Relaxed point defects in Li3NbO4 (I-43m)

Each is one defect in a periodic cell, named by the atoms that it adds and removes. Nearby atoms may have rearranged, and its site needn't be the most stable one. Unless it was free, the lattice is the bulk crystal's, which may come from another functional.

One Nb vacancy (Li48Nb15O64, charge -5), loosely relaxed in r2SCAN:
127
Lattice="-8.3969 -8.3969 0 -8.3969 0 -8.3969 0 -8.3969 -8.3969" pbc="T T T"
O -15.866 -15.866 -15.868
O -13.633 -13.632 -15.911
O -9.384 -9.384 -15.86
O -11.541 -11.541 -15.677
Nb -11.488 -11.486 -13.784
O -7.415 -9.542 -13.738
O -9.544 -7.414 -13.739
O -13.631 -15.912 -13.633
O -15.909 -13.632 -13.639
O -9.536 -11.519 -13.623
O -11.521 -9.535 -13.623
Li -6.964 -6.964 -13.567
O -11.431 -13.512 -13.517
O -13.514 -11.428 -13.516
Li -9.468 -9.467 -13.509
Li -7.366 -9.331 -11.789
Li -9.332 -7.364 -11.79
Li -5.251 -7.383 -11.831
Li -7.372 -5.252 -11.837
O -11.583 -11.581 -11.584
Li -9.359 -11.591 -11.59
O -7.286 -11.567 -11.566
Li -11.591 -9.354 -11.59
O -11.566 -7.284 -11.567
O -11.541 -15.679 -11.542
Nb -11.49 -13.785 -11.493
O -9.537 -13.623 -11.522
O -15.677 -11.541 -11.543
Nb -13.785 -11.488 -11.491
O -13.624 -9.535 -11.522
O -5.244 -9.541 -11.536
O -9.541 -5.243 -11.538
O -13.515 -13.513 -11.431
O -9.403 -9.401 -11.441
O -7.351 -7.35 -11.443
Nb -9.562 -9.56 -9.562
Nb -7.175 -7.174 -9.579
O -7.416 -13.736 -9.539
O -11.522 -13.622 -9.539
Li -9.47 -13.507 -9.469
O -13.622 -11.52 -9.538
O -5.243 -11.536 -9.543
Li -13.507 -9.467 -9.469
O -13.737 -7.413 -9.544
O -11.535 -5.242 -9.544
O -9.383 -15.86 -9.383
Li -11.591 -11.591 -9.359
O -9.404 -11.439 -9.405
O -15.861 -9.381 -9.383
O -11.44 -9.401 -9.405
Li -5.088 -9.412 -9.413
O -3.086 -9.448 -9.448
O -5.306 -7.351 -9.392
Li -3.28 -7.35 -9.434
O -7.351 -5.305 -9.39
Li -5.155 -5.154 -9.384
Li -9.414 -5.088 -9.413
Li -7.351 -3.281 -9.435
O -9.448 -3.085 -9.448
Li -7.365 -11.787 -9.334
O -7.415 -9.326 -9.329
Li -11.789 -7.362 -9.331
O -9.328 -7.413 -9.329
Li -3.177 -5.221 -7.576
Li -5.222 -3.176 -7.576
O -9.544 -13.736 -7.416
Li -9.332 -11.785 -7.366
Li -5.253 -11.831 -7.372
O -7.351 -11.439 -7.353
O -13.737 -9.543 -7.416
O -5.306 -9.389 -7.353
Li -3.279 -9.432 -7.353
Li -11.787 -9.331 -7.366
O -9.331 -9.33 -7.416
O -11.44 -7.35 -7.351
O -7.411 -7.41 -7.413
Li -5.061 -7.386 -7.389
O -3.077 -7.386 -7.388
Li -11.832 -5.251 -7.365
O -9.39 -5.305 -7.351
Li -7.388 -5.061 -7.388
Li -9.433 -3.278 -7.351
O -7.387 -3.076 -7.388
O -11.566 -11.565 -7.287
O -5.229 -5.228 -7.269
Nb -7.175 -9.574 -7.177
Nb -9.576 -7.174 -7.176
Nb -1.179 -7.197 -7.199
Nb -7.196 -1.179 -7.198
Li -6.973 -13.563 -6.978
Li -13.561 -6.964 -6.965
Nb -5.385 -5.383 -5.386
Nb -3.013 -3.011 -5.405
Li -7.371 -11.831 -5.258
O -7.352 -9.389 -5.308
Li -11.828 -7.383 -5.252
O -9.39 -7.353 -5.307
O -9.543 -11.534 -5.245
O -11.535 -9.542 -5.244
Li -5.155 -9.38 -5.155
Li -3.177 -7.572 -5.223
O -5.229 -7.267 -5.229
Li -9.382 -5.154 -5.156
O -7.269 -5.228 -5.23
O -3.247 -5.169 -5.172
Li -0.888 -5.215 -5.218
Li -7.573 -3.176 -5.222
O -5.171 -3.245 -5.172
Li -5.217 -0.89 -5.218
Li -9.414 -9.414 -5.09
Li -7.388 -7.385 -5.061
Li -7.352 -9.432 -3.28
Li -9.434 -7.35 -3.278
O -3.254 -3.253 -3.255
Li -5.221 -7.571 -3.177
Li -7.573 -5.221 -3.178
O -5.171 -5.171 -3.247
Li -0.838 -3.223 -3.226
Li -3.222 -0.842 -3.224
O -9.448 -9.448 -3.086
O -7.387 -7.384 -3.077
Nb -3.011 -5.404 -3.013
Nb -5.405 -3.011 -3.014
Nb -7.196 -7.196 -1.181
Nb -1.199 -1.199 -1.199
Li -5.212 -5.214 -0.888
Li -3.224 -3.226 -0.837
